Relaxed structures: R-3m B13C2(01-12) on Fm-3m Au(111)

1 cell of B13C2(01-12) on 4 of Au(111), with [01-1-1] along [1-21]; the film is strained by +3.0% and −2.8% in the plane and +0.2% along its normal. The learned potential PET-MAD placed the film on the substrate, for up to three pairs of terminations. DFT then relaxed up to 6 Å on each side of the interface, with the rest of the substrate held and the rest of the film rigid, and the same atoms of each slab alone.

The interface (20 Au, 39 B and 6 C atoms), relaxed in r2SCAN+rVV10:
65
Lattice="0 5.0357 0 -5.8147 0 0 0 0 35.84" pbc="T T F"
Au -5.813 1.676 7.01
Au -2.906 1.676 7.01
Au -4.359 4.194 7.01
Au -1.452 4.194 7.01
Au -4.361 2.514 9.438
Au -1.454 2.514 9.438
Au -2.907 5.032 9.438
Au 0 5.032 9.438
Au -4.361 0.839 11.809
Au -1.454 0.839 11.809
Au -2.907 3.357 11.809
Au 0 3.357 11.809
Au -5.777 1.664 14.181
Au -2.942 1.664 14.181
Au -4.359 4.173 14.233
Au -1.452 4.202 14.155
Au -1.45 2.483 16.451
Au -5.783 4.961 16.65
Au -2.932 4.961 16.649
Au -4.357 2.514 16.748
B -1.451 1.821 18.466
B -2.3 0.348 18.686
B -0.603 0.348 18.685
C -4.359 2.438 18.915
B -5.772 1.815 19.413
B -2.946 1.816 19.413
B -4.359 3.642 19.704
B -1.452 4.401 19.84
B -1.451 2.743 19.932
B -5.767 0.296 20.331
B -2.951 0.297 20.332
C -4.359 4.642 20.74
B -2.38 1.798 21.14
B -0.522 1.798 21.139
B -1.452 0.267 21.357
B -4.36 3.92 22.179
B -5.281 2.393 22.398
B -3.435 2.396 22.398
C -1.451 4.542 22.763
B -2.875 3.893 23.215
B -0.03 3.885 23.213
B -4.352 1.471 23.609
B -1.444 0.615 23.665
B -4.368 4.8 23.736
B -2.876 2.388 24.138
B -0.03 2.376 24.136
C -1.453 1.721 24.575
B -5.294 3.874 24.954
B -3.428 3.878 24.954
B -4.361 2.348 25.152
B -1.456 0.986 25.988
B -2.368 4.48 26.207
B -0.541 4.478 26.205
C -4.363 1.569 26.546
B -5.762 0.945 26.981
B -2.964 0.945 26.978
B -1.456 3.549 27.434
B -1.455 1.918 27.482
B -4.363 2.559 27.59
B -5.752 4.464 27.974
B -2.973 4.465 27.969
C -4.362 3.818 28.199
B -2.264 0.885 28.572
B -0.646 0.885 28.576
B -1.455 4.54 28.828

The strained slab of R-3m B13C2(01-12) alone (39 B and 6 C atoms), relaxed in r2SCAN+rVV10:
45
Lattice="0 5.0357 0 -5.8147 0 0 0 0 24" pbc="T T F"
B -1.453 1.717 6.826
B -2.253 0.34 7.04
B -0.653 0.34 7.039
C -4.36 2.449 7.413
B -5.757 1.797 7.688
B -2.962 1.797 7.69
B -4.359 3.767 7.966
B -1.452 2.72 8.223
B -1.453 4.357 8.181
B -5.758 0.26 8.647
B -2.962 0.261 8.648
C -4.36 4.66 9.111
B -2.376 1.785 9.461
B -0.527 1.784 9.46
B -1.452 0.253 9.682
B -4.361 3.918 10.521
B -5.291 2.385 10.715
B -3.426 2.388 10.716
C -1.452 4.537 11.088
B -2.876 3.886 11.543
B -0.031 3.878 11.541
B -4.353 1.464 11.938
B -1.445 0.608 11.993
B -4.369 4.793 12.064
B -2.877 2.381 12.466
B -0.032 2.369 12.464
C -1.454 1.714 12.903
B -5.295 3.866 13.283
B -3.429 3.871 13.282
B -4.362 2.341 13.48
B -1.457 0.979 14.317
B -2.369 4.473 14.535
B -0.542 4.471 14.534
C -4.364 1.562 14.874
B -5.763 0.937 15.309
B -2.965 0.937 15.306
B -1.456 1.911 15.81
B -1.457 3.542 15.763
B -4.364 2.552 15.918
B -5.753 4.457 16.303
B -2.974 4.458 16.297
C -4.363 3.811 16.528
B -2.265 0.878 16.901
B -0.647 0.878 16.905
B -1.456 4.533 17.157

The interface (20 Au, 39 B and 6 C atoms), relaxed in r2SCAN+rVV10:
65
Lattice="0 5.0357 0 -5.8147 0 0 0 0 35.84" pbc="T T F"
Au -5.813 1.676 6.973
Au -2.906 1.676 6.973
Au -4.359 4.194 6.973
Au -1.452 4.194 6.973
Au -4.361 2.514 9.4
Au -1.454 2.514 9.4
Au -2.907 5.032 9.4
Au 0 5.032 9.4
Au -4.361 0.839 11.772
Au -1.454 0.839 11.772
Au -2.907 3.357 11.772
Au 0 3.357 11.772
Au -0.029 1.69 14.148
Au -4.369 4.178 14.099
Au -2.895 1.696 14.178
Au -1.462 4.171 14.15
Au -0.02 0.077 16.412
Au -2.905 4.97 16.439
Au -4.279 2.445 16.532
Au -1.681 2.306 17.323
B -4.645 4.074 18.084
B -0.59 4.061 18.212
B -5.534 2.571 18.375
B -2.507 1.167 19.134
B -3.473 4.696 19.26
B -1.655 4.691 19.345
C -5.453 1.763 19.687
B -4.013 1.14 20.099
B -1.072 1.129 20.159
B -2.571 3.758 20.532
B -2.553 2.087 20.611
B -5.459 2.877 20.61
B -4.038 4.692 21.033
B -1.094 4.686 21.068
C -5.47 4.028 21.459
B -3.49 1.15 21.845
B -1.636 1.148 21.867
B -2.568 4.652 22.062
B -5.473 3.303 22.891
B -4.557 1.748 23.115
B -0.578 1.769 23.117
C -2.568 3.893 23.478
B -3.992 3.248 23.926
B -1.147 3.24 23.924
B -5.469 0.826 24.32
B -5.485 4.155 24.447
B -2.56 5.005 24.376
B -3.996 1.749 24.836
B -1.137 1.749 24.837
C -2.565 1.105 25.246
B -4.555 3.232 25.655
B -0.579 3.229 25.658
B -5.474 1.714 25.89
B -2.57 0.297 26.626
B -3.461 3.838 26.863
B -1.676 3.837 26.863
C -5.476 0.951 27.335
B -4.031 0.32 27.657
B -1.108 0.321 27.657
B -2.569 1.249 28.061
B -2.569 2.917 28.157
B -5.473 2.011 28.334
B -4.077 3.793 28.519
B -1.053 3.796 28.514
C -5.473 3.341 28.902

The strained slab of R-3m B13C2(01-12) alone (39 B and 6 C atoms), relaxed in r2SCAN+rVV10:
45
Lattice="0 5.0357 0 -5.8147 0 0 0 0 24" pbc="T T F"
B -4.664 3.974 6.689
B -5.091 2.488 6.939
B -0.337 4.327 6.898
B -2.599 1.058 7.723
B -3.485 4.662 7.704
B -1.704 4.659 7.724
C -5.522 1.711 8.089
B -5.483 3.202 8.526
B -4.071 1.129 8.564
B -1.107 1.127 8.573
B -2.59 2.093 9.048
B -2.584 3.751 8.962
B -4.067 4.675 9.466
B -1.115 4.685 9.496
C -5.499 3.987 9.807
B -3.524 1.147 10.278
B -1.659 1.15 10.284
B -2.594 4.666 10.467
B -5.5 3.303 11.272
B -4.585 1.748 11.497
B -0.606 1.768 11.498
C -2.596 3.893 11.86
B -4.019 3.248 12.307
B -1.174 3.24 12.305
B -5.497 0.825 12.701
B -5.512 4.154 12.828
B -2.588 5.005 12.757
B -4.023 1.749 13.217
B -1.165 1.748 13.219
C -2.593 1.105 13.627
B -4.583 3.231 14.036
B -0.606 3.228 14.039
B -5.502 1.714 14.272
B -2.597 0.296 15.007
B -3.488 3.838 15.245
B -1.704 3.836 15.244
C -5.503 0.95 15.716
B -4.059 0.32 16.038
B -1.136 0.32 16.038
B -2.597 1.248 16.442
B -2.596 2.917 16.539
B -5.5 2.01 16.715
B -4.105 3.793 16.9
B -1.081 3.795 16.896
C -5.501 3.34 17.283

The interface (20 Au, 39 B and 6 C atoms), relaxed in r2SCAN+rVV10:
65
Lattice="0 5.0357 0 -5.8147 0 0 0 0 35.84" pbc="T T F"
Au -5.813 1.676 7.055
Au -2.906 1.676 7.055
Au -4.359 4.194 7.055
Au -1.452 4.194 7.055
Au -4.361 2.514 9.483
Au -1.454 2.514 9.483
Au -2.907 5.032 9.483
Au 0 5.032 9.483
Au -4.361 0.839 11.854
Au -1.454 0.839 11.854
Au -2.907 3.357 11.854
Au 0 3.357 11.854
Au -2.836 1.657 14.115
Au -0.062 1.659 14.117
Au -4.358 4.285 14.314
Au -1.45 4.195 14.599
Au -4.351 2.284 16.22
Au -1.443 2.106 16.657
Au -5.811 4.721 17.097
Au -2.883 4.72 17.099
C -4.347 2.23 18.347
B -5.708 1.558 18.593
B -2.986 1.558 18.593
B -4.347 3.73 18.595
B -1.44 2.393 18.963
B -1.44 4.028 18.993
B -5.74 5.004 19.448
B -2.955 5.004 19.45
C -4.348 4.394 19.949
B -2.362 1.478 20.219
B -0.517 1.477 20.219
B -1.44 4.961 20.42
B -4.349 3.601 21.282
B -5.276 2.081 21.477
B -3.417 2.083 21.478
C -1.44 4.229 21.842
B -2.873 3.568 22.309
B -0.008 3.564 22.31
B -4.347 1.158 22.704
B -1.43 0.304 22.755
B -4.354 4.489 22.826
B -2.862 2.077 23.228
B -0.016 2.065 23.226
C -1.439 1.41 23.665
B -3.426 3.546 24.035
B -5.26 3.559 24.035
B -4.352 2.009 24.259
B -1.444 0.663 25.067
B -2.365 4.163 25.251
B -0.515 4.165 25.254
C -4.348 1.301 25.706
B -5.779 0.62 26.033
B -2.919 0.617 26.035
B -1.439 3.231 26.503
B -1.447 1.566 26.565
B -4.301 2.099 26.96
B -5.777 4.176 26.968
B -2.92 4.189 26.968
C -4.362 3.605 27.429
B -2.346 0.631 27.819
B -0.559 0.637 27.8
B -1.451 4.227 27.856
B -5.013 1.016 28.614
B -4.015 2.784 28.577
B -3.516 1.329 28.822

The strained slab of R-3m B13C2(01-12) alone (39 B and 6 C atoms), relaxed in r2SCAN+rVV10:
45
Lattice="0 5.0357 0 -5.8147 0 0 0 0 24" pbc="T T F"
C -4.347 1.832 6.611
B -5.741 1.481 7.08
B -2.953 1.479 7.079
B -4.349 3.099 7.279
B -1.439 2.365 7.441
B -1.441 4.013 7.588
B -5.782 4.969 7.974
B -2.912 4.97 7.973
C -4.348 4.277 8.165
B -2.34 1.479 8.743
B -0.539 1.478 8.743
B -1.44 4.999 8.986
B -4.349 3.595 9.729
B -5.26 2.072 9.969
B -3.433 2.074 9.969
C -1.44 4.206 10.357
B -2.878 3.572 10.777
B -0.003 3.568 10.778
B -1.429 0.313 11.223
B -4.347 1.15 11.194
B -4.354 4.498 11.294
B -2.862 2.087 11.696
B -0.016 2.075 11.694
C -1.439 1.419 12.133
B -5.26 3.569 12.502
B -3.426 3.556 12.503
B -4.352 2.018 12.727
B -1.443 0.673 13.535
B -2.365 4.172 13.718
B -0.515 4.175 13.721
C -4.347 1.311 14.173
B -5.779 0.629 14.501
B -2.918 0.626 14.502
B -1.447 1.576 15.033
B -1.439 3.241 14.971
B -4.301 2.109 15.427
B -5.777 4.186 15.435
B -2.92 4.199 15.435
C -4.362 3.614 15.897
B -2.346 0.64 16.287
B -0.558 0.646 16.267
B -1.451 4.237 16.323
B -4.015 2.794 17.045
B -5.013 1.025 17.082
B -3.516 1.338 17.289
